Relaxed structures: Pnma YAlO3(001) on R-3m RbSmO2(10-14)

2 cells of YAlO3(001) on 3 of RbSmO2(10-14), with [010] along [20-2-1]; the film is strained by +4.7% and +0.9% in the plane and −1.8% along its normal. The learned potential PET-MAD placed the film on the substrate, for up to three pairs of terminations. DFT then relaxed up to 6 Å on each side of the interface, with the rest of the substrate held and the rest of the film rigid, and the same atoms of each slab alone.

The interface (28 Al, 126 O, 21 Rb, 21 Sm and 28 Y atoms), relaxed in r2SCAN+rVV10:
224
Lattice="0 7.7012 0 -10.7161 0 0 0 0 50.4" pbc="T T F"
Rb -10.707 5.52 7.631
Rb -7.135 5.52 7.631
Rb -3.563 5.52 7.631
O -8.933 0.279 7.883
O -5.361 0.279 7.883
O -1.789 0.279 7.883
Sm -7.147 1.642 8.123
Sm -3.575 1.642 8.123
Sm -0.003 1.642 8.123
O -8.93 3.217 8.228
O -5.358 3.217 8.228
O -1.786 3.217 8.228
O -7.144 1.851 10.279
O -3.572 1.851 10.279
O 0 1.851 10.279
Sm -8.932 3.369 10.487
Sm -5.36 3.369 10.487
Sm -1.788 3.369 10.487
Rb -8.926 7.115 10.5
Rb -5.354 7.115 10.5
Rb -1.782 7.115 10.5
O -7.145 4.831 10.771
O -3.573 4.831 10.771
O -0.001 4.831 10.771
O -8.93 3.377 12.802
O -5.358 3.377 12.802
O -1.786 3.377 12.802
Rb -7.144 1.074 13.042
Rb -3.572 1.074 13.042
Rb 0 1.074 13.042
Sm -7.144 4.925 13.042
Sm -3.572 4.925 13.042
Sm 0 4.925 13.042
O -8.93 6.472 13.281
O -5.358 6.472 13.281
O -1.786 6.472 13.281
O -7.144 5.033 15.414
O -3.572 5.033 15.414
O 0 5.033 15.414
Rb -8.93 2.731 15.654
Rb -5.358 2.731 15.654
Rb -1.786 2.731 15.654
Sm -8.93 6.581 15.654
Sm -5.358 6.581 15.654
Sm -1.786 6.581 15.654
O -7.144 0.428 15.893
O -3.572 0.428 15.893
O 0 0.428 15.893
O -8.93 6.69 18.027
O -5.358 6.69 18.027
O -1.786 6.69 18.027
Sm -7.144 0.537 18.266
Sm -3.572 0.537 18.266
Sm 0 0.537 18.266
Rb -7.144 4.387 18.266
Rb -3.572 4.387 18.266
Rb 0 4.387 18.266
O -8.93 2.085 18.506
O -5.358 2.085 18.506
O -1.786 2.085 18.506
O -7.132 0.643 20.616
O -3.583 0.617 20.638
O -0.019 0.629 20.623
Sm -8.928 2.146 20.845
Rb -8.924 6.011 20.78
Sm -1.81 2.149 20.893
Sm -5.353 2.189 20.929
Rb -5.385 6.028 20.919
Rb -1.782 6.085 20.963
O -7.122 3.678 21.131
O -0.056 3.746 21.084
O -3.564 3.756 21.303
O -9.069 2.239 23.133
O -1.777 2.255 23.206
O -5.337 2.277 23.3
Sm -10.661 3.864 23.309
O -8.95 5.269 23.318
Rb -7.255 7.608 23.401
Sm -7.283 3.713 23.521
Rb -3.66 7.608 23.626
Sm -3.487 3.632 23.696
Rb -10.623 0.014 23.772
O -1.67 5.271 24.153
O -5.833 5.266 24.428
O -7.828 3.347 25.849
O -2.737 3.273 25.897
O -7.823 7.623 25.961
O -2.542 7.661 25.999
Y -6.808 5.508 26.365
Y -1.732 5.482 26.357
O -9.229 5.47 26.672
Y -1.332 1.656 26.849
O -3.944 5.493 26.758
Y -6.712 1.627 26.868
Al -9.293 3.609 26.946
O -9.715 1.624 27.042
Al -9.289 7.331 26.999
Al -4.049 3.554 27.08
Al -3.979 7.401 27.082
O -4.418 1.606 27.205
O -0.395 3.841 27.607
O -0.357 7.086 27.692
O -5.75 3.861 27.761
O -5.725 7.082 27.775
O -8.452 3.693 28.51
O -3.084 3.725 28.552
O -8.457 7.224 28.562
O -3.085 7.212 28.594
O -6.917 1.618 29.016
O -1.536 1.626 28.988
Y -9.756 5.46 29.25
Y -4.429 5.479 29.287
Al -6.814 3.567 29.396
Al -1.446 3.575 29.388
Al -6.809 7.375 29.401
Al -1.424 7.366 29.379
Y -9.181 1.618 29.504
Y -3.8 1.613 29.564
O -6.676 5.467 29.792
O -1.277 5.462 29.769
O -10.585 0.028 30.403
O -5.226 0.022 30.418
O -10.583 3.223 30.384
O -5.227 3.216 30.411
O -7.883 3.19 30.936
O -2.511 3.188 30.945
O -7.873 0.054 30.951
O -2.504 0.056 30.955
O -9.339 5.472 31.499
O -3.981 5.472 31.499
Y -6.502 1.621 31.835
Y -1.144 1.621 31.835
Al -9.471 3.546 31.928
Al -4.113 3.546 31.928
Al -9.47 7.397 31.928
Al -4.112 7.397 31.928
Y -7.082 5.472 32.024
Y -1.724 5.472 32.024
O -9.603 1.622 32.357
O -4.245 1.622 32.357
O -5.686 3.902 32.968
O -0.328 3.902 32.968
O -5.686 7.042 32.968
O -0.328 7.042 32.968
O -8.365 3.901 33.426
O -3.007 3.901 33.426
O -8.365 7.043 33.426
O -3.007 7.043 33.426
O -6.923 1.622 34.037
O -1.565 1.622 34.037
Y -9.76 5.471 34.371
Y -4.402 5.471 34.371
Al -6.791 3.547 34.466
Al -1.433 3.547 34.466
Al -6.791 7.397 34.466
Al -1.433 7.397 34.466
Y -9.18 1.621 34.558
Y -3.822 1.621 34.558
O -6.66 5.472 34.895
O -1.302 5.472 34.895
O -10.576 0.051 35.505
O -5.218 0.051 35.505
O -10.575 3.192 35.504
O -5.218 3.192 35.504
O -7.896 0.051 35.962
O -2.538 0.051 35.962
O -7.897 3.192 35.963
O -2.539 3.192 35.963
O -9.339 5.472 36.573
O -3.981 5.472 36.573
Y -6.502 1.621 36.908
Y -1.144 1.621 36.908
Al -9.471 3.546 37.002
Al -4.113 3.546 37.002
Al -9.47 7.397 37.001
Al -4.112 7.397 37.001
Y -7.082 5.472 37.097
Y -1.724 5.472 37.097
O -9.603 1.622 37.431
O -4.245 1.622 37.431
O -5.701 3.916 38.003
O -0.343 3.916 38.003
O -5.701 7.027 38.004
O -0.343 7.027 38.004
O -8.356 3.911 38.507
O -2.998 3.911 38.507
O -8.354 7.033 38.507
O -2.996 7.033 38.507
O -6.937 1.621 39.122
O -1.579 1.621 39.122
Y -9.743 5.472 39.444
Y -4.385 5.472 39.444
Al -6.791 3.551 39.541
Al -1.433 3.551 39.541
Al -6.79 7.391 39.541
Al -1.431 7.391 39.541
Y -9.146 1.621 39.664
Y -3.788 1.621 39.664
O -6.625 5.471 39.982
O -1.267 5.471 39.982
O -10.541 3.246 40.434
O -5.183 3.246 40.434
O -10.539 7.695 40.434
O -5.181 7.695 40.434
O -7.887 0 41.118
O -2.529 0 41.118
O -7.887 3.24 41.117
O -2.529 3.24 41.117
O -9.232 5.47 41.827
O -3.874 5.47 41.827
Al -9.587 3.508 41.959
Al -4.229 3.508 41.959
Al -9.588 7.436 41.96
Al -4.23 7.436 41.96
Y -6.454 1.624 42.133
Y -1.096 1.624 42.133
Y -6.826 5.475 42.184
Y -1.468 5.475 42.184
O -9.541 1.62 42.295
O -4.183 1.62 42.295
O -5.757 3.701 42.941
O -0.399 3.701 42.941
O -5.756 7.243 42.943
O -0.398 7.243 42.943

The strained slab of Pnma YAlO3(001) alone (28 Al, 84 O and 28 Y atoms), relaxed in r2SCAN+rVV10:
140
Lattice="0 7.7012 0 -10.7161 0 0 0 0 30.24" pbc="T T F"
O -7.872 3.325 6.649
O -7.874 7.483 6.649
O -2.502 3.327 6.652
O -2.502 7.481 6.653
O -9.427 5.404 7.304
O -4.071 5.404 7.298
Y -6.804 1.554 7.409
Y -1.428 1.553 7.403
Y -7.162 5.404 7.445
Y -1.805 5.404 7.451
Al -9.385 3.514 7.637
Al -4.024 3.512 7.633
Al -9.385 7.294 7.637
Al -4.025 7.296 7.633
O -9.744 1.554 7.769
O -4.389 1.553 7.763
O -5.735 3.784 8.46
O -0.375 3.784 8.463
O -5.735 7.024 8.46
O -0.375 7.024 8.463
O -8.442 3.765 9.162
O -3.084 3.768 9.159
O -8.441 7.042 9.161
O -3.084 7.039 9.159
O -6.988 1.553 9.607
O -1.631 1.553 9.601
Y -9.834 5.404 9.932
Y -4.477 5.404 9.93
Al -6.829 3.473 10.047
Al -1.471 3.472 10.047
Al -6.829 7.335 10.047
Al -1.471 7.335 10.047
Y -9.227 1.554 10.156
Y -3.87 1.553 10.151
O -6.689 5.404 10.451
O -1.331 5.404 10.45
O -10.622 3.122 11.073
O -5.263 3.122 11.072
O -10.622 7.686 11.073
O -5.263 7.686 11.071
O -2.563 -0.001 11.578
O -7.92 3.109 11.58
O -2.563 3.108 11.578
O -7.92 7.699 11.58
O -9.377 5.404 12.157
O -4.019 5.404 12.157
Y -6.541 1.554 12.493
Y -1.183 1.554 12.493
Al -9.51 3.478 12.586
Al -4.152 3.478 12.586
Al -9.509 7.329 12.586
Al -4.151 7.329 12.586
Y -7.121 5.404 12.681
Y -1.763 5.404 12.681
O -9.641 1.554 13.015
O -4.283 1.554 13.015
O -5.725 3.834 13.626
O -0.367 3.834 13.626
O -5.724 6.974 13.626
O -0.366 6.974 13.626
O -8.403 3.833 14.084
O -3.045 3.833 14.084
O -8.403 6.975 14.083
O -3.045 6.975 14.083
O -6.962 1.554 14.694
O -1.604 1.554 14.694
Y -9.798 5.403 15.029
Y -4.44 5.403 15.029
Al -6.83 3.479 15.124
Al -1.472 3.479 15.124
Al -6.829 7.329 15.124
Al -1.471 7.329 15.124
Y -9.219 1.553 15.216
Y -3.86 1.553 15.216
O -6.699 5.404 15.553
O -1.341 5.404 15.553
O -10.614 3.124 16.162
O -5.256 3.124 16.162
O -10.615 7.684 16.163
O -5.257 7.684 16.163
O -7.936 3.124 16.62
O -2.578 3.124 16.62
O -7.935 7.684 16.62
O -2.577 7.684 16.62
O -9.377 5.404 17.23
O -4.019 5.404 17.23
Y -6.541 1.554 17.566
Y -1.183 1.554 17.566
Al -9.51 3.478 17.659
Al -4.152 3.478 17.659
Al -9.509 7.329 17.659
Al -4.151 7.329 17.659
Y -7.121 5.404 17.755
Y -1.763 5.404 17.755
O -9.641 1.554 18.088
O -4.283 1.554 18.088
O -5.739 3.848 18.661
O -0.381 3.848 18.661
O -5.739 6.96 18.661
O -0.381 6.96 18.661
O -8.394 3.843 19.165
O -3.036 3.843 19.165
O -8.393 6.965 19.164
O -3.035 6.965 19.164
O -6.976 1.553 19.78
O -1.618 1.553 19.78
Y -9.781 5.404 20.102
Y -4.423 5.404 20.102
Al -6.829 3.483 20.199
Al -1.471 3.483 20.199
Al -6.828 7.323 20.199
Al -1.47 7.323 20.199
Y -9.185 1.552 20.322
Y -3.826 1.552 20.322
O -6.664 5.403 20.64
O -1.306 5.403 20.64
O -10.579 3.178 21.092
O -5.221 3.178 21.092
O -10.578 7.627 21.091
O -5.22 7.627 21.091
O -7.925 3.172 21.775
O -2.567 3.172 21.775
O -7.926 7.633 21.776
O -2.567 7.633 21.776
O -9.271 5.402 22.485
O -3.912 5.402 22.485
Al -9.626 3.44 22.617
Al -4.268 3.44 22.617
Al -9.627 7.368 22.617
Al -4.268 7.368 22.617
Y -6.493 1.556 22.791
Y -1.135 1.556 22.791
Y -6.865 5.407 22.842
Y -1.507 5.407 22.842
O -9.579 1.552 22.953
O -4.221 1.552 22.953
O -5.795 3.633 23.599
O -0.437 3.633 23.599
O -5.794 7.175 23.601
O -0.436 7.175 23.601

The interface (28 Al, 126 O, 21 Rb, 21 Sm and 28 Y atoms), relaxed in r2SCAN+rVV10:
224
Lattice="0 7.7012 0 -10.7161 0 0 0 0 50.4" pbc="T T F"
Rb -10.707 5.52 7.439
Rb -7.135 5.52 7.439
Rb -3.563 5.52 7.439
O -8.933 0.279 7.69
O -5.361 0.279 7.69
O -1.789 0.279 7.69
Sm -7.147 1.642 7.931
Sm -3.575 1.642 7.931
Sm -0.003 1.642 7.931
O -8.93 3.217 8.035
O -5.358 3.217 8.035
O -1.786 3.217 8.035
O -7.144 1.851 10.087
O -3.572 1.851 10.087
O 0 1.851 10.087
Sm -8.932 3.369 10.294
Sm -5.36 3.369 10.294
Sm -1.788 3.369 10.294
Rb -8.926 7.115 10.308
Rb -5.354 7.115 10.308
Rb -1.782 7.115 10.308
O -7.145 4.831 10.579
O -3.573 4.831 10.579
O -0.001 4.831 10.579
O -8.93 3.377 12.61
O -5.358 3.377 12.61
O -1.786 3.377 12.61
Rb -7.144 1.074 12.849
Rb -3.572 1.074 12.849
Rb 0 1.074 12.849
Sm -7.144 4.925 12.849
Sm -3.572 4.925 12.849
Sm 0 4.925 12.849
O -8.93 6.472 13.089
O -5.358 6.472 13.089
O -1.786 6.472 13.089
O -7.144 5.033 15.222
O -3.572 5.033 15.222
O 0 5.033 15.222
Rb -8.93 2.731 15.462
Rb -5.358 2.731 15.462
Rb -1.786 2.731 15.462
Sm -8.93 6.581 15.462
Sm -5.358 6.581 15.462
Sm -1.786 6.581 15.462
O -7.144 0.428 15.701
O -3.572 0.428 15.701
O 0 0.428 15.701
O -8.93 6.69 17.835
O -5.358 6.69 17.835
O -1.786 6.69 17.835
Sm -7.144 0.537 18.074
Sm -3.572 0.537 18.074
Sm 0 0.537 18.074
Rb -7.144 4.387 18.074
Rb -3.572 4.387 18.074
Rb 0 4.387 18.074
O -8.93 2.085 18.313
O -5.358 2.085 18.313
O -1.786 2.085 18.313
O -7.118 0.629 20.448
O -10.677 0.659 20.4
O -3.556 0.633 20.46
Rb -1.774 5.982 20.599
Sm -1.771 2.149 20.651
Sm -8.873 2.187 20.685
Sm -5.348 2.177 20.744
Rb -8.873 6.056 20.738
Rb -5.306 6.046 20.805
O -3.561 3.672 20.924
O -10.657 3.724 20.953
O -7.094 3.797 21.122
O -1.678 2.21 23.005
O -8.846 2.275 22.953
O -5.372 2.284 23.094
Rb -10.693 7.638 23.117
Sm -0.002 3.766 23.203
O -1.735 5.233 23.159
Sm -3.423 3.744 23.279
Rb -3.385 7.625 23.386
Rb -7.073 0.017 23.522
Sm -7.151 3.729 23.484
O -8.981 5.339 23.817
O -5.066 5.312 23.87
O -3.435 3.402 25.681
O -10.655 7.437 25.711
O -9.027 3.086 25.781
O -6.895 4.651 25.925
O -5.656 7.659 25.923
Y -9.36 5.399 25.955
Y -4.798 5.413 25.978
O -0.968 5.016 26.25
O -2.999 7.059 26.4
Y -3.92 1.362 26.57
Al -1.283 6.747 26.58
Y -9.976 1.459 26.803
Al -2.02 3.728 26.923
Al -7.54 3.432 27
Al -6.895 0.032 27.13
O -1.686 1.943 27.101
O -7.354 1.715 27.395
O -8.477 6.99 27.406
O -3.345 4.384 28.004
O -8.771 4.18 28.064
O -0.782 7.17 28.329
O -6.124 3.867 28.439
O -0.831 3.852 28.569
O -6.061 7.138 28.561
O -4.42 1.482 28.733
O -10.013 1.638 29.01
Y -7.512 5.569 29.313
Y -1.598 1.792 29.397
Al -9.93 3.744 29.417
Al -4.505 3.915 29.353
Y -1.975 5.544 29.412
Al -9.98 7.501 29.512
Y -6.836 1.85 29.592
Al -4.591 7.51 29.579
O -9.793 5.676 29.901
O -4.335 5.705 29.932
O -8.297 0.173 30.421
O -2.948 0.169 30.445
O -8.307 3.335 30.501
O -2.975 3.336 30.467
O -5.581 3.334 30.92
O -0.299 0.183 30.968
O -5.629 0.274 30.997
O -0.23 3.353 30.997
O -7.062 5.62 31.565
O -1.704 5.62 31.565
Y -9.584 1.77 31.901
Y -4.226 1.77 31.901
Al -7.195 3.695 31.994
Al -1.837 3.695 31.994
Al -7.194 7.545 31.994
Al -1.836 7.545 31.994
Y -10.164 5.62 32.09
Y -4.806 5.62 32.09
O -7.327 1.77 32.423
O -1.968 1.77 32.423
O -8.768 4.05 33.034
O -3.41 4.05 33.034
O -8.768 7.191 33.034
O -3.409 7.191 33.034
O -6.089 4.05 33.492
O -0.731 4.05 33.492
O -6.088 7.191 33.492
O -0.73 7.191 33.492
O -10.005 1.77 34.102
O -4.647 1.77 34.102
Y -7.484 5.62 34.437
Y -2.126 5.62 34.437
Al -9.873 3.695 34.532
Al -4.515 3.695 34.532
Al -9.873 7.545 34.532
Al -4.514 7.545 34.532
Y -6.904 1.769 34.624
Y -1.546 1.769 34.624
O -9.742 5.62 34.961
O -4.384 5.62 34.961
O -8.3 0.199 35.571
O -2.942 0.199 35.571
O -8.299 3.34 35.57
O -2.941 3.34 35.57
O -5.62 0.2 36.028
O -0.262 0.2 36.028
O -5.621 3.34 36.029
O -0.263 3.34 36.029
O -7.062 5.62 36.639
O -1.704 5.62 36.639
Y -9.584 1.77 36.974
Y -4.226 1.77 36.974
Al -7.195 3.695 37.067
Al -1.837 3.695 37.067
Al -7.194 7.545 37.067
Al -1.836 7.545 37.067
Y -10.164 5.62 37.163
Y -4.806 5.62 37.163
O -7.327 1.77 37.496
O -1.968 1.77 37.496
O -8.757 4.044 38.128
O -3.398 4.044 38.128
O -8.763 7.162 38.097
O -3.405 7.162 38.097
O -6.071 4.09 38.532
O -0.713 4.09 38.532
O -6.101 7.192 38.634
O -0.743 7.192 38.634
O -10.003 1.695 39.122
O -4.645 1.695 39.122
Al -9.862 3.665 39.594
Al -4.504 3.665 39.594
Y -7.459 5.599 39.643
Y -2.101 5.599 39.643
Al -9.841 7.563 39.579
Al -4.483 7.563 39.579
Y -6.968 1.787 39.675
Y -1.61 1.787 39.675
O -9.758 5.671 40.109
O -4.4 5.671 40.109
O -8.295 0.192 40.614
O -2.937 0.192 40.614
O -8.384 3.382 40.717
O -3.026 3.382 40.717
O -5.684 3.149 40.859
O -0.326 3.149 40.859
O -5.683 0.198 41.461
O -0.325 0.198 41.461
O -7.05 5.485 41.933
O -1.692 5.485 41.933
Al -7.378 0.174 42.19
Al -2.02 0.174 42.19
Al -6.75 3.68 42.175
Al -1.392 3.68 42.175
Y -9.631 2.006 42.3
Y -4.273 2.006 42.3
Y -9.996 5.901 42.314
Y -4.638 5.901 42.314
O -7.352 2.005 42.63
O -1.994 2.005 42.63
O -10.535 3.888 43.17
O -5.177 3.888 43.17
O -8.803 7.524 43.175
O -3.445 7.524 43.175

The strained slab of Pnma YAlO3(001) alone (28 Al, 84 O and 28 Y atoms), relaxed in r2SCAN+rVV10:
140
Lattice="0 7.7012 0 -10.7161 0 0 0 0 30.72" pbc="T T F"
O -10.526 7.108 6.608
O -8.995 2.923 6.771
O -3.543 3.209 6.848
O -5.477 7.302 6.864
O -6.85 4.656 7.069
O -0.939 4.81 7.204
Y -9.364 5.154 7.258
Y -3.893 1.079 7.517
Al -1.199 6.544 7.532
Y -4.716 5.079 7.574
Y -10.012 1.231 7.663
Al -7.487 3.167 7.736
O -2.908 6.792 7.741
Al -1.984 3.491 7.801
O -1.526 1.745 7.988
Al -6.738 7.486 8.034
O -6.954 1.552 8.238
O -8.362 6.868 8.542
O -8.48 3.938 9.038
O -3.031 4.196 9.072
O -0.466 6.988 9.206
O -5.681 3.821 9.41
O -5.77 6.861 9.431
O -0.498 3.649 9.506
O -4.228 1.3 9.72
O -9.728 1.462 9.88
Y -7.213 5.331 10.28
Y -1.602 5.371 10.341
Y -1.304 1.594 10.354
Al -9.634 3.479 10.375
Al -4.16 3.72 10.415
Al -9.602 7.317 10.37
Y -6.514 1.679 10.477
Al -4.298 7.306 10.515
O -9.505 5.473 10.843
O -3.999 5.531 10.922
O -7.978 0.004 11.354
O -2.647 0 11.384
O -7.988 3.135 11.439
O -2.667 3.114 11.448
O -5.341 0.071 11.924
O -10.641 3.13 11.947
O -5.277 3.138 11.884
O -10.705 7.695 11.86
O -6.752 5.418 12.513
O -1.394 5.418 12.513
Y -9.274 1.567 12.848
Y -3.916 1.567 12.848
Al -6.885 3.492 12.942
Al -1.527 3.492 12.942
Al -6.884 7.343 12.941
Al -1.526 7.343 12.941
Y -9.854 5.418 13.037
Y -4.495 5.418 13.037
O -7.016 1.568 13.371
O -1.658 1.568 13.371
O -8.458 3.848 13.981
O -3.1 3.848 13.981
O -8.457 6.988 13.981
O -3.099 6.988 13.981
O -5.778 3.847 14.44
O -0.42 3.847 14.44
O -5.778 6.989 14.439
O -0.42 6.989 14.439
O -9.694 1.568 15.05
O -4.336 1.568 15.05
Y -7.173 5.417 15.385
Y -1.815 5.417 15.385
Al -9.563 3.493 15.48
Al -4.205 3.493 15.48
Al -9.562 7.343 15.479
Al -4.204 7.343 15.479
Y -6.593 1.567 15.572
Y -1.235 1.567 15.572
O -9.432 5.418 15.908
O -4.074 5.418 15.908
O -7.989 3.138 16.517
O -2.631 3.138 16.517
O -7.99 7.698 16.519
O -2.632 7.698 16.519
O -10.669 3.138 16.976
O -5.311 3.138 16.976
O -10.668 7.698 16.976
O -5.31 7.698 16.976
O -6.752 5.418 17.586
O -1.394 5.418 17.586
Y -9.274 1.567 17.921
Y -3.916 1.567 17.921
Al -6.885 3.492 18.015
Al -1.527 3.492 18.015
Al -6.884 7.343 18.014
Al -1.526 7.343 18.014
Y -9.854 5.418 18.11
Y -4.495 5.418 18.11
O -7.016 1.568 18.444
O -1.658 1.568 18.444
O -8.452 6.96 19.044
O -3.094 6.96 19.044
O -8.446 3.842 19.075
O -3.088 3.842 19.075
O -5.761 3.887 19.48
O -0.403 3.887 19.48
O -5.791 6.989 19.582
O -0.433 6.989 19.582
O -9.693 1.493 20.07
O -4.335 1.493 20.07
Al -9.551 3.463 20.542
Al -4.193 3.463 20.542
Al -9.531 7.361 20.527
Al -4.173 7.361 20.527
Y -6.657 1.585 20.623
Y -1.299 1.585 20.623
Y -7.149 5.397 20.591
Y -1.791 5.397 20.591
O -9.448 5.468 21.056
O -4.09 5.468 21.056
O -7.984 7.691 21.562
O -2.627 7.691 21.562
O -8.074 3.179 21.664
O -2.716 3.179 21.664
O -5.374 2.947 21.806
O -0.016 2.947 21.806
O -5.372 7.697 22.408
O -0.014 7.697 22.408
O -6.74 5.283 22.88
O -1.382 5.283 22.88
Al -6.439 3.477 23.122
Al -1.081 3.477 23.122
Al -7.067 7.673 23.138
Al -1.709 7.673 23.138
Y -9.32 1.804 23.247
Y -3.962 1.804 23.247
Y -9.685 5.699 23.261
Y -4.327 5.699 23.261
O -7.042 1.802 23.578
O -1.684 1.802 23.578
O -10.224 3.686 24.118
O -4.866 3.686 24.118
O -8.493 7.322 24.122
O -3.135 7.322 24.122
